Relaxed point defects in ZnAgGaTe3 (I-42d)

Each is one defect in a periodic cell, named by the atoms that it adds and removes. Nearby atoms may have rearranged, and its site needn't be the most stable one. Unless it was free, the lattice is the bulk crystal's, which may come from another functional.

Ag in place of one Te atom (Ag17Ga16Te47Zn16, charge -2, atomic moments summing to 0.6 μB), loosely relaxed in r2SCAN+rVV10:
96
Lattice="0 12.4627 0 12.4627 6.2314 0 3.1157 -3.1157 -18.1894" pbc="T T T"
Zn 15.538 3.116 -18.172
Zn 9.255 3.164 -18.166
Zn 6.259 6.114 -18.17
Zn 12.49 6.173 -18.163
Zn 9.337 9.301 -18.173
Zn 12.437 12.437 -18.141
Zn 5.858 0.019 -17.946
Zn 3.157 2.642 -17.883
Ag 5.634 2.47 -17.151
Te 4.747 7.852 -16.756
Te 13.963 10.731 -16.773
Te 7.716 10.824 -16.777
Te 10.975 1.706 -16.723
Te 10.934 7.803 -16.708
Te 7.544 4.41 -16.649
Te 14.129 4.735 -16.636
Ag 3.935 0.657 -16.026
Ag 3.065 6.205 -15.309
Ag 9.295 12.501 -15.271
Ga 12.513 3.198 -15.183
Ag 9.232 6.161 -15.237
Ga 6.224 9.373 -15.187
Ga 12.478 9.316 -15.149
Ga 5.314 2.393 -14.55
Te 4.717 11.131 -13.889
Te 14.088 7.694 -13.837
Te 7.723 7.839 -13.654
Te 10.975 10.935 -13.697
Te 13.994 14.061 -13.69
Te 7.769 1.573 -13.561
Te 10.967 4.691 -13.647
Te 4.728 4.854 -13.566
Ag 3.112 3.096 -12.167
Ga 12.532 6.285 -12.234
Ag 3.205 9.506 -12.243
Ga 6.317 12.415 -12.169
Ga 12.493 12.483 -12.2
Ga 6.198 6.358 -12.095
Ag 9.39 9.372 -12.092
Ag 9.366 3.16 -11.992
Te 4.759 1.468 -10.618
Te 7.712 4.823 -10.56
Te 13.999 4.775 -10.617
Te 11.01 7.728 -10.607
Te 4.698 7.87 -10.564
Te 13.978 10.976 -10.613
Te 11.006 13.937 -10.567
Te 7.74 10.929 -10.538
Zn 3.117 6.274 -9.167
Zn 3.143 0.018 -9.13
Zn 6.218 3.133 -9.135
Zn 9.382 6.257 -9.131
Zn 12.48 9.369 -9.118
Zn 9.353 12.468 -9.126
Zn 12.505 15.603 -9.13
Zn 6.225 9.375 -9.029
Te 4.58 4.643 -7.668
Te 10.852 4.624 -7.665
Te 7.886 14.106 -7.668
Te 1.654 1.627 -7.648
Te 7.886 7.842 -7.625
Te 1.649 7.854 -7.641
Te 10.824 10.848 -7.638
Te 4.59 10.885 -7.585
Ag 12.507 6.214 -6.151
Ga 3.114 3.14 -6.052
Ag 6.228 6.228 -6.138
Ag 6.273 12.505 -6.134
Ag 12.477 12.459 -6.143
Ga 9.373 15.589 -6.06
Ga 3.128 9.338 -6.025
Ga 9.349 9.348 -6.041
Te 4.689 1.647 -4.558
Te 7.799 4.607 -4.557
Te 10.91 7.819 -4.573
Te 10.912 14.076 -4.551
Te 1.561 4.623 -4.521
Te 4.659 7.808 -4.507
Te 1.555 10.809 -4.523
Te 7.785 10.84 -4.534
Ga 6.194 3.172 -2.995
Ga 6.237 9.324 -3.017
Ga 12.448 9.314 -3.043
Ag 3.159 12.451 -2.99
Ga 12.5 15.497 -2.96
Ag 9.365 6.209 -2.948
Ag 9.336 12.501 -2.944
Ag 3.103 6.222 -2.836
Te 1.458 1.55 -1.512
Te 4.732 10.805 -1.457
Te 10.945 10.811 -1.492
Te 7.711 7.81 -1.45
Te 7.679 14.074 -1.447
Te 10.967 17.043 -1.433
Te 4.675 4.524 -1.337
Te 1.372 7.705 -1.297

Ag in place of one Zn atom (Ag17Ga16Te48Zn15, charge -1), relaxed in r2SCAN+rVV10:
96
Lattice="0 12.4627 0 12.4627 6.2314 0 3.1157 -3.1157 -18.1894" pbc="T T T"
Zn 6.231 0.004 -18.184
Zn 9.355 3.092 -18.154
Zn 15.566 3.144 -18.156
Zn 12.412 6.223 -18.187
Te 4.736 1.647 -16.727
Te 10.996 1.616 -16.715
Te 7.786 4.529 -16.677
Te 13.928 4.619 -16.718
Te 4.671 7.937 -16.674
Te 10.947 7.887 -16.718
Te 7.728 10.817 -16.732
Te 13.971 10.807 -16.723
Ag 3.123 0.003 -15.249
Ag 3.118 6.223 -15.236
Ag 9.354 6.225 -15.231
Ag 9.347 12.452 -15.25
Ga 6.277 3.095 -15.143
Ga 12.468 3.112 -15.134
Ga 12.462 9.345 -15.145
Ga 6.19 9.369 -15.143
Te 4.744 4.662 -13.654
Te 7.723 7.798 -13.661
Te 7.745 1.524 -13.618
Te 10.967 4.672 -13.629
Te 13.969 7.786 -13.643
Te 4.72 10.933 -13.613
Te 10.958 10.901 -13.638
Te 13.964 14.007 -13.633
Ga 6.233 6.233 -12.165
Ag 3.123 3.121 -12.058
Ga 12.477 6.222 -12.143
Ag 9.338 9.339 -12.053
Ga 6.233 12.462 -12.119
Ga 12.447 12.468 -12.141
Ag 9.347 3.111 -12.045
Ag 3.112 9.344 -12.05
Te 7.727 4.759 -10.569
Te 4.738 7.705 -10.565
Te 10.971 7.703 -10.568
Te 13.963 10.992 -10.571
Te 4.726 1.48 -10.55
Te 13.968 4.751 -10.549
Te 7.73 10.975 -10.546
Te 10.96 13.938 -10.543
Zn 3.122 -0.007 -9.086
Zn 6.222 3.129 -9.105
Zn 3.111 6.239 -9.103
Zn 9.346 6.231 -9.107
Zn 6.229 9.339 -9.087
Zn 12.471 9.348 -9.111
Zn 9.339 12.458 -9.088
Zn 12.463 15.582 -9.085
Te 1.64 1.615 -7.637
Te 4.583 4.624 -7.635
Te 10.812 4.616 -7.635
Te 7.881 7.847 -7.631
Te 1.643 7.853 -7.628
Te 4.591 10.836 -7.623
Te 10.832 10.841 -7.643
Te 7.86 14.091 -7.643
Ag 6.235 12.463 -6.151
Ga 3.111 3.119 -6.052
Ga 9.326 3.123 -6.052
Ag 6.218 6.249 -6.145
Ag 12.471 6.218 -6.15
Ga 9.368 9.344 -6.052
Ag 12.458 12.469 -6.149
Ga 3.112 9.348 -6.027
Te 4.679 1.622 -4.562
Te 1.546 4.613 -4.558
Te 7.781 4.635 -4.554
Te 10.911 7.828 -4.555
Te 7.815 10.851 -4.577
Te 10.878 14.079 -4.576
Te 4.682 7.86 -4.532
Te 1.546 10.841 -4.534
Ga 6.232 3.125 -3.046
Ag 3.116 6.222 -2.967
Ga 12.453 9.341 -3.045
Ga 6.242 9.395 -3.045
Ag 3.114 12.48 -2.965
Ag 9.343 12.47 -2.955
Ga 12.449 15.537 -3.047
Ag 9.344 6.235 -2.941
Te 1.471 1.623 -1.464
Te 4.756 4.617 -1.464
Te 1.404 7.775 -1.521
Te 7.684 7.841 -1.469
Te 10.944 10.813 -1.467
Te 4.809 10.911 -1.515
Te 7.736 14.114 -1.468
Te 11.006 17.088 -1.47
Ag 3.1 9.341 -0.01
Zn 12.435 12.435 -0.033
Zn 6.248 12.481 -0.037
Zn 9.387 15.591 -0.001

Ag in place of one Ga atom (Ag17Ga15Te48Zn16, charge -2), relaxed in r2SCAN+rVV10:
96
Lattice="0 12.4627 0 12.4627 6.2314 0 3.1157 -3.1157 -18.1894" pbc="T T T"
Zn 6.23 -0.001 -18.169
Zn 12.494 6.24 -18.157
Zn 12.427 12.451 -18.161
Te 7.732 4.59 -16.753
Te 10.951 1.643 -16.696
Te 4.727 1.656 -16.727
Te 13.979 4.577 -16.703
Te 4.733 7.878 -16.738
Te 10.964 7.881 -16.727
Te 7.727 10.798 -16.726
Te 13.963 10.811 -16.729
Ag 3.106 6.244 -15.258
Ag 9.351 6.22 -15.258
Ag 3.147 -0.013 -15.239
Ga 6.229 3.133 -15.159
Ag 9.332 12.445 -15.246
Ga 12.469 3.108 -15.127
Ga 6.23 9.336 -15.136
Ga 12.472 9.339 -15.145
Te 7.724 1.56 -13.674
Te 4.74 4.702 -13.664
Te 7.733 7.768 -13.65
Te 13.96 7.76 -13.661
Te 10.965 10.899 -13.665
Te 10.967 4.68 -13.643
Te 4.737 10.895 -13.627
Te 13.971 14.014 -13.63
Ga 6.243 0.012 -12.14
Ag 3.12 3.118 -12.115
Ag 9.312 3.135 -12.076
Ga 6.214 6.248 -12.117
Ga 12.48 6.213 -12.116
Ag 9.375 9.316 -12.075
Ga 12.451 12.45 -12.142
Ag 3.114 9.345 -12.015
Te 4.749 1.523 -10.604
Te 7.728 4.765 -10.556
Te 10.967 7.693 -10.553
Te 13.95 10.942 -10.605
Te 7.771 10.987 -10.619
Te 10.926 13.936 -10.615
Te 13.969 4.764 -10.533
Te 4.733 7.702 -10.533
Zn 3.212 -0.004 -9.095
Zn 6.225 3.131 -9.076
Zn 3.02 6.245 -9.1
Zn 9.347 6.228 -9.061
Zn 12.469 9.338 -9.078
Zn 6.215 9.439 -9.102
Zn 9.347 12.459 -9.111
Zn 12.483 15.493 -9.105
Te 10.849 4.601 -7.651
Te 1.603 7.825 -7.672
Te 7.846 7.861 -7.65
Te 4.628 10.873 -7.674
Te 1.657 1.605 -7.641
Te 4.568 4.63 -7.644
Te 10.793 10.825 -7.637
Te 7.903 14.103 -7.643
Ag 6.233 12.488 -6.205
Ag 12.458 12.45 -6.201
Ga 3.114 3.118 -6.051
Ag 6.242 6.22 -6.143
Ag 12.447 6.247 -6.141
Ag 3.115 9.35 -5.963
Ga 9.289 9.362 -6.04
Ga 9.401 15.564 -6.042
Te 4.674 1.599 -4.552
Te 1.554 4.635 -4.552
Te 7.813 4.598 -4.567
Te 10.878 7.867 -4.563
Te 4.748 7.754 -4.467
Te 1.48 10.941 -4.467
Te 7.741 10.857 -4.538
Te 10.946 14.07 -4.534
Ga 6.236 3.107 -3.07
Ga 6.236 9.251 -3.058
Ga 12.456 9.357 -3.068
Ga 12.458 15.673 -3.055
Ag 9.343 6.233 -2.96
Ag 9.341 12.465 -2.986
Ag 3.128 6.214 -2.919
Ag 3.096 12.488 -2.921
Te 1.466 7.874 -1.487
Te 4.765 10.826 -1.497
Te 10.98 10.856 -1.469
Te 7.706 14.068 -1.467
Te 1.46 1.65 -1.441
Te 4.769 4.582 -1.44
Te 7.765 7.86 -1.418
Te 10.924 17.065 -1.42
Zn 0.016 6.248 -0.036
Zn 6.254 6.231 -0.023
Zn 12.446 6.223 -0.025
Zn 3.117 9.357 -0.038
Zn 6.212 12.439 -0.034

Ag in place of one Ga atom (Ag17Ga15Te48Zn16, charge -1, atomic moments summing to 0.7 μB), relaxed in r2SCAN+rVV10:
96
Lattice="0 12.4627 0 12.4627 6.2314 0 3.1157 -3.1157 -18.1894" pbc="T T T"
Zn 6.231 0.007 -18.174
Zn 12.492 6.246 -18.154
Zn 12.428 12.448 -18.154
Te 10.951 1.642 -16.697
Te 4.726 1.653 -16.729
Te 7.731 4.592 -16.749
Te 13.976 4.582 -16.705
Te 4.734 7.877 -16.737
Te 10.963 7.882 -16.725
Te 7.728 10.81 -16.73
Te 13.966 10.811 -16.728
Ag 3.108 6.243 -15.256
Ag 9.352 6.221 -15.253
Ag 3.142 -0.009 -15.237
Ga 6.228 3.13 -15.16
Ag 9.336 12.447 -15.242
Ga 12.469 3.11 -15.128
Ga 6.23 9.343 -15.14
Ga 12.473 9.34 -15.144
Te 7.723 1.559 -13.673
Te 4.734 4.692 -13.661
Te 7.733 7.773 -13.654
Te 13.964 7.767 -13.656
Te 10.963 10.896 -13.664
Te 10.965 4.678 -13.643
Te 4.732 10.896 -13.63
Te 13.972 14.014 -13.633
Ga 6.237 0.013 -12.148
Ag 3.125 3.113 -12.099
Ag 9.312 3.135 -12.077
Ga 6.217 6.244 -12.131
Ga 12.477 6.217 -12.126
Ag 9.376 9.314 -12.075
Ga 12.453 12.448 -12.15
Ag 3.113 9.346 -12.021
Te 4.739 1.502 -10.582
Te 7.726 4.762 -10.557
Te 10.966 7.691 -10.553
Te 13.953 10.949 -10.595
Te 7.774 10.99 -10.625
Te 10.919 13.929 -10.621
Te 13.96 4.756 -10.54
Te 4.734 7.702 -10.547
Zn 3.188 -0.03 -9.094
Zn 6.219 3.133 -9.084
Zn 9.346 6.225 -9.067
Zn 3.034 6.255 -9.109
Zn 12.468 9.334 -9.088
Zn 6.241 9.413 -9.138
Zn 9.344 12.458 -9.117
Zn 12.451 15.506 -9.131
Te 1.583 7.843 -7.693
Te 4.661 10.844 -7.685
Te 1.657 1.597 -7.64
Te 4.57 4.641 -7.641
Te 10.847 4.602 -7.64
Te 7.851 7.857 -7.645
Te 10.805 10.834 -7.641
Te 7.889 14.095 -7.645
Ag 6.237 12.477 -6.187
Ag 12.454 12.463 -6.186
Ga 3.115 3.12 -6.061
Ag 6.23 6.236 -6.127
Ag 12.467 6.229 -6.127
Ga 9.318 9.35 -6.052
Ga 9.38 15.571 -6.052
Ag 3.115 9.345 -6.002
Te 4.663 1.594 -4.552
Te 1.565 4.641 -4.555
Te 7.8 4.61 -4.558
Te 10.899 7.852 -4.554
Te 4.757 7.81 -4.454
Te 7.774 10.857 -4.546
Te 10.922 14.071 -4.54
Te 1.481 10.884 -4.45
Ga 6.231 3.101 -3.07
Ga 12.464 9.364 -3.067
Ag 9.345 6.234 -2.956
Ga 6.272 9.291 -3.031
Ag 9.343 12.467 -2.969
Ga 12.418 15.646 -3.031
Ag 3.138 6.233 -2.925
Ag 3.082 12.476 -2.923
Te 4.77 4.596 -1.455
Te 1.465 7.869 -1.484
Te 4.765 10.839 -1.49
Te 10.982 10.854 -1.471
Te 7.704 14.073 -1.466
Te 1.462 1.647 -1.445
Te 7.767 7.854 -1.415
Te 10.919 17.072 -1.413
Zn 0.012 6.243 -0.03
Zn 6.252 6.231 -0.011
Zn 12.447 6.227 -0.014
Zn 3.118 9.358 -0.03
Zn 6.217 12.449 -0.025

Zn in place of one Te atom (Ag16Ga16Te47Zn17, charge -2), loosely relaxed in r2SCAN+rVV10:
96
Lattice="0 12.4627 0 12.4627 6.2314 0 3.1157 -3.1157 -18.1894" pbc="T T T"
Zn 12.476 6.192 -18.176
Zn 3.185 9.261 -18.163
Zn 6.217 -0.034 -18.073
Zn 3.175 2.939 -18.018
Te 7.675 4.505 -16.76
Te 13.973 4.533 -16.766
Te 7.763 10.754 -16.751
Te 10.974 1.601 -16.739
Te 4.825 7.829 -16.742
Te 10.981 7.844 -16.723
Te 13.961 10.771 -16.717
Te 4.642 1.381 -16.428
Ag 9.367 6.105 -15.329
Ag 3.148 6.224 -15.305
Ag 9.258 12.496 -15.271
Ga 12.494 3.067 -15.155
Ga 6.236 3.036 -15.084
Ga 12.421 9.362 -15.092
Ga 6.179 9.416 -14.99
Ag 2.896 -0.548 -14.675
Te 11.026 4.674 -13.657
Te 7.825 7.687 -13.701
Te 13.989 13.976 -13.655
Te 7.826 1.645 -13.574
Te 4.733 4.675 -13.644
Te 13.973 7.825 -13.626
Zn 4.952 10.913 -13.64
Te 10.87 10.923 -13.639
Ag 2.894 9.901 -12.611
Ga 6.162 -0.053 -12.273
Ga 6.224 6.308 -12.191
Ga 12.413 12.474 -12.174
Ga 12.473 6.27 -12.132
Ag 3.138 3.127 -11.999
Ag 9.357 3.277 -11.98
Ag 9.237 9.344 -12.04
Te 4.634 7.974 -10.849
Te 10.95 7.75 -10.567
Te 13.954 11.041 -10.573
Te 10.953 13.985 -10.556
Te 4.8 1.526 -10.531
Te 7.665 4.843 -10.515
Te 13.944 4.801 -10.521
Te 7.747 11.067 -10.53
Zn 3.166 6.411 -9.269
Zn 6.214 9.383 -9.202
Zn 3.157 0.069 -9.127
Zn 6.194 3.171 -9.06
Zn 9.35 6.277 -9.086
Zn 12.489 9.359 -9.114
Zn 9.373 12.477 -9.075
Zn 12.444 15.619 -9.084
Te 4.539 4.731 -7.68
Te 1.648 7.872 -7.66
Te 7.831 7.88 -7.652
Te 1.639 1.623 -7.622
Te 10.802 4.642 -7.603
Te 10.848 10.844 -7.621
Te 4.584 10.852 -7.649
Te 7.876 14.118 -7.623
Ag 6.238 12.462 -6.172
Ag 12.506 12.462 -6.167
Ga 3.104 3.178 -6.093
Ag 6.245 6.225 -6.146
Ag 12.5 6.205 -6.111
Ga 3.114 9.362 -6.059
Ga 9.332 9.356 -6.072
Ga 9.324 3.138 -6.023
Te 4.666 1.639 -4.6
Te 4.673 7.844 -4.56
Te 10.898 7.841 -4.562
Te 10.922 14.066 -4.58
Te 1.549 4.616 -4.53
Te 7.758 4.624 -4.509
Te 1.56 10.807 -4.492
Te 7.789 10.854 -4.55
Ga 6.224 9.342 -3.054
Ga 6.195 3.098 -3.024
Ag 3.142 6.224 -2.958
Ga 12.462 9.32 -3.032
Ag 9.395 12.442 -2.97
Ag 3.145 12.489 -2.959
Ga 12.465 15.498 -3.002
Ag 9.357 6.235 -2.943
Te 1.486 1.605 -1.451
Te 7.691 7.836 -1.464
Te 4.758 10.83 -1.474
Te 7.736 14.058 -1.504
Te 11 17.056 -1.473
Te 4.713 4.58 -1.432
Te 1.447 7.726 -1.413
Te 11 10.826 -1.442
Zn 6.234 6.19 0.001
Zn 3.091 9.292 -0.03
Zn 6.265 12.449 -0.014
Zn 9.372 15.547 -0.012

Ga in place of one Te atom (Ag16Ga17Te47Zn16, charge +3), relaxed in r2SCAN+rVV10:
96
Lattice="0 12.4627 0 12.4627 6.2314 0 3.1157 -3.1157 -18.1894" pbc="T T T"
Zn 9.304 3.121 -18.167
Zn 6.193 6.216 -18.158
Te 13.956 4.581 -16.79
Te 10.937 1.67 -16.709
Te 7.595 4.487 -16.698
Te 10.92 7.829 -16.719
Te 4.712 7.883 -16.736
Te 7.836 10.776 -16.725
Te 13.9 10.904 -16.699
Ga 5.237 0.823 -16.093
Ag 9.266 6.161 -15.269
Ag 3.122 6.258 -15.224
Ga 6.313 9.27 -15.199
Ga 12.434 9.326 -15.179
Ag 9.355 12.477 -15.195
Ag 2.968 -0.156 -15.096
Ga 12.481 3.107 -15.143
Ga 6.172 3.044 -15.009
Te 10.993 4.706 -13.683
Te 4.906 11.013 -13.733
Te 4.679 4.678 -13.623
Te 7.759 7.762 -13.633
Te 14.016 7.867 -13.648
Te 10.981 10.895 -13.648
Te 13.992 14.045 -13.638
Te 7.827 1.596 -13.549
Ga 12.493 6.252 -12.158
Ga 12.48 12.466 -12.156
Ga 6.22 6.237 -12.139
Ag 9.362 9.354 -12.054
Ag 3.161 9.472 -12.147
Ga 6.317 0.071 -12.025
Ag 3.118 3.166 -11.972
Ag 9.459 3.22 -11.977
Te 7.714 4.771 -10.559
Te 13.977 4.765 -10.584
Te 10.976 7.711 -10.582
Te 4.72 7.785 -10.627
Te 10.96 13.913 -10.565
Te 4.721 1.49 -10.532
Te 7.756 10.961 -10.535
Te 13.946 11.017 -10.538
Zn 3.107 -0.003 -9.075
Zn 6.219 3.142 -9.076
Zn 9.357 6.245 -9.099
Zn 3.112 6.299 -9.132
Zn 6.222 9.351 -9.078
Zn 12.449 9.358 -9.1
Zn 9.336 12.468 -9.063
Zn 12.447 15.594 -9.122
Te 4.578 4.668 -7.658
Te 1.629 1.634 -7.645
Te 10.814 4.62 -7.635
Te 1.622 7.875 -7.648
Te 7.87 7.858 -7.633
Te 4.596 10.857 -7.62
Te 10.822 10.853 -7.625
Te 7.854 14.098 -7.625
Ag 6.222 6.256 -6.151
Ag 12.441 6.264 -6.172
Ag 12.446 12.5 -6.167
Ga 3.105 3.151 -6.096
Ga 3.099 9.365 -6.063
Ga 9.331 9.369 -6.052
Ag 6.238 12.469 -6.14
Ga 9.32 3.138 -6.043
Te 4.657 1.639 -4.578
Te 1.56 4.663 -4.583
Te 10.881 7.845 -4.554
Te 4.652 7.853 -4.554
Te 1.54 10.89 -4.569
Te 10.886 14.084 -4.554
Te 7.75 4.648 -4.535
Te 7.787 10.876 -4.524
Ga 6.196 3.119 -3.062
Ga 12.495 9.35 -3.141
Ga 6.211 9.354 -3.072
Ga 12.453 15.608 -3.098
Ag 3.163 6.186 -2.96
Ag 9.331 6.242 -2.955
Ag 3.166 12.44 -2.995
Ag 9.416 12.426 -2.919
Te 1.473 1.581 -1.532
Te 1.488 7.839 -1.522
Te 7.648 7.821 -1.48
Te 7.728 14.095 -1.51
Te 10.971 17.078 -1.487
Te 4.693 4.569 -1.381
Te 10.994 10.728 -1.435
Te 4.726 10.821 -1.444
Zn 12.019 12.81 -0.392
Zn 3.162 2.884 -0.063
Zn 6.319 12.413 -0.105
Zn 12.467 18.675 -0.059
Zn 9.251 9.303 0.001
Zn 9.286 15.643 -0.018

Ga in place of one Te atom (Ag16Ga17Te47Zn16, charge -1), loosely relaxed in r2SCAN+rVV10:
96
Lattice="0 12.4627 0 12.4627 6.2314 0 3.1157 -3.1157 -18.1894" pbc="T T T"
Zn 9.353 3.052 -18.172
Zn 6.238 6.185 -18.184
Zn 12.496 6.189 -18.186
Zn 3.186 9.27 -18.158
Zn 6.227 -0.03 -18.091
Zn 3.173 2.927 -18.021
Te 10.978 1.591 -16.724
Te 7.676 4.479 -16.728
Te 13.979 4.533 -16.737
Te 4.825 7.847 -16.712
Te 10.995 7.831 -16.718
Te 7.783 10.771 -16.743
Te 13.969 10.766 -16.714
Te 4.655 1.361 -16.419
Ag 9.359 6.116 -15.328
Ag 3.138 6.23 -15.298
Ag 9.308 12.467 -15.239
Ga 6.22 3.025 -15.055
Ga 12.472 3.078 -15.145
Ga 12.452 9.337 -15.102
Ga 6.245 9.406 -15.037
Ag 2.972 -0.524 -14.705
Te 7.825 7.713 -13.703
Te 13.977 13.987 -13.656
Te 7.822 1.597 -13.567
Te 4.725 4.674 -13.633
Te 11.003 4.674 -13.643
Te 13.975 7.79 -13.606
Ga 4.974 10.891 -13.628
Te 10.922 10.897 -13.627
Ag 2.965 9.854 -12.563
Ga 6.221 6.31 -12.196
Ga 6.237 12.383 -12.216
Ga 12.459 6.255 -12.11
Ga 12.437 12.465 -12.149
Ag 3.137 3.11 -12.001
Ag 9.346 3.242 -11.982
Ag 9.275 9.326 -12.034
Te 4.664 7.987 -10.838
Te 4.815 1.492 -10.562
Te 13.969 11.028 -10.558
Te 10.967 13.979 -10.554
Te 13.962 4.79 -10.529
Te 7.678 4.852 -10.53
Te 10.96 7.743 -10.544
Te 7.786 11.04 -10.515
Zn 3.176 6.415 -9.266
Zn 6.246 9.381 -9.152
Zn 3.185 0.052 -9.128
Zn 6.222 3.147 -9.09
Zn 9.364 6.266 -9.072
Zn 12.498 9.348 -9.077
Zn 9.381 12.5 -9.06
Zn 12.486 15.582 -9.08
Te 4.568 4.712 -7.705
Te 1.666 1.611 -7.617
Te 10.833 4.62 -7.611
Te 1.675 7.858 -7.636
Te 7.844 7.859 -7.631
Te 4.601 10.847 -7.63
Te 10.842 10.839 -7.615
Te 7.882 14.115 -7.612
Ag 6.263 12.445 -6.154
Ag 12.497 12.452 -6.168
Ga 3.129 3.177 -6.095
Ag 6.249 6.197 -6.14
Ag 12.53 6.18 -6.108
Ga 9.347 9.344 -6.048
Ga 3.141 9.35 -6.032
Ga 9.356 15.592 -6.017
Te 4.68 1.632 -4.6
Te 10.923 7.821 -4.564
Te 10.935 14.053 -4.561
Te 1.565 4.616 -4.539
Te 7.78 4.616 -4.507
Te 4.699 7.828 -4.544
Te 1.578 10.797 -4.475
Te 7.801 10.84 -4.527
Ga 6.201 3.099 -3.03
Ag 3.126 6.238 -2.957
Ga 6.242 9.328 -3.027
Ga 12.483 9.313 -3.048
Ag 3.159 12.49 -2.952
Ga 12.478 15.491 -2.987
Ag 9.372 6.234 -2.937
Ag 9.388 12.446 -2.946
Te 4.767 10.826 -1.458
Te 11.016 10.816 -1.452
Te 7.73 14.063 -1.488
Te 11.01 17.051 -1.462
Te 1.493 1.6 -1.449
Te 4.714 4.587 -1.438
Te 1.461 7.728 -1.376
Te 7.706 7.818 -1.441
Zn 6.282 12.435 0.002
Zn 9.375 15.543 -0.009

Ga in place of one Te atom (Ag16Ga17Te47Zn16, charge -3), relaxed in r2SCAN+rVV10:
96
Lattice="0 12.4627 0 12.4627 6.2314 0 3.1157 -3.1157 -18.1894" pbc="T T T"
Zn 3.132 3.13 -18.156
Zn 9.371 3.108 -18.162
Zn 6.2 6.239 -18.166
Zn 12.442 6.218 -18.164
Zn 3.167 9.275 -18.151
Zn 9.322 9.393 -18.158
Zn 12.489 12.465 -18.157
Zn 6.299 -0.038 -18.132
Te 13.985 4.6 -16.765
Te 11.002 1.647 -16.696
Te 4.77 1.662 -16.746
Te 7.734 4.589 -16.735
Te 4.804 7.883 -16.702
Te 10.957 7.875 -16.726
Te 7.688 10.763 -16.683
Te 13.956 10.816 -16.683
Ag 3.193 0.004 -15.284
Ag 3.138 6.273 -15.256
Ag 9.253 12.522 -15.288
Ag 9.346 6.226 -15.225
Ga 6.273 3.102 -15.109
Ga 12.542 3.128 -15.124
Ga 12.408 9.361 -15.079
Ga 5.932 9.606 -14.81
Te 7.698 7.775 -13.673
Te 14 7.785 -13.703
Ga 4.218 10.911 -13.665
Te 10.825 10.901 -13.651
Te 7.688 1.549 -13.6
Te 4.731 4.673 -13.64
Te 11 4.678 -13.645
Te 14.009 14.034 -13.582
Ga 5.918 12.182 -12.448
Ga 6.272 6.232 -12.161
Ga 12.529 6.23 -12.159
Ga 12.41 12.448 -12.218
Ag 9.355 3.109 -12.077
Ag 3.145 3.067 -12.025
Ag 3.233 9.347 -12.025
Ag 9.253 9.296 -12.008
Te 4.804 1.457 -10.576
Te 10.998 7.709 -10.582
Te 7.697 11.044 -10.598
Te 13.962 10.997 -10.607
Te 10.972 13.937 -10.555
Te 7.746 4.741 -10.547
Te 13.996 4.745 -10.546
Te 4.783 7.688 -10.525
Zn 3.156 0.071 -9.137
Zn 6.204 3.103 -9.117
Zn 3.128 6.219 -9.126
Zn 9.368 6.239 -9.12
Zn 6.308 9.387 -9.139
Zn 12.493 9.361 -9.125
Zn 9.328 12.436 -9.135
Zn 12.451 15.606 -9.116
Te 1.645 7.855 -7.662
Te 4.603 10.851 -7.664
Te 1.645 1.625 -7.626
Te 4.587 4.614 -7.615
Te 10.817 4.625 -7.61
Te 7.896 7.85 -7.628
Te 10.841 10.846 -7.64
Te 7.882 14.084 -7.638
Ag 6.242 6.239 -6.157
Ag 6.241 12.459 -6.164
Ag 12.487 12.468 -6.159
Ag 12.462 6.255 -6.143
Ga 9.374 9.347 -6.053
Ga 3.126 9.363 -6.095
Ga 3.136 3.105 -6.034
Ga 9.335 15.575 -6.048
Te 4.661 7.848 -4.574
Te 7.797 10.84 -4.552
Te 1.582 10.865 -4.577
Te 10.919 14.079 -4.56
Te 4.697 1.596 -4.525
Te 1.558 4.605 -4.536
Te 7.778 4.613 -4.541
Te 10.914 7.851 -4.521
Ga 6.209 9.345 -3.053
Ga 12.483 15.593 -3.061
Ga 6.241 3.111 -3.018
Ag 3.121 6.233 -2.951
Ga 12.474 9.344 -3.004
Ag 9.367 12.455 -2.958
Ag 9.341 6.224 -2.947
Ag 3.116 12.46 -2.928
Te 4.766 4.621 -1.456
Te 1.47 7.847 -1.479
Te 7.697 7.85 -1.479
Te 4.764 10.84 -1.452
Te 7.74 14.079 -1.46
Te 10.991 17.075 -1.472
Te 1.487 1.617 -1.438
Te 10.988 10.846 -1.434
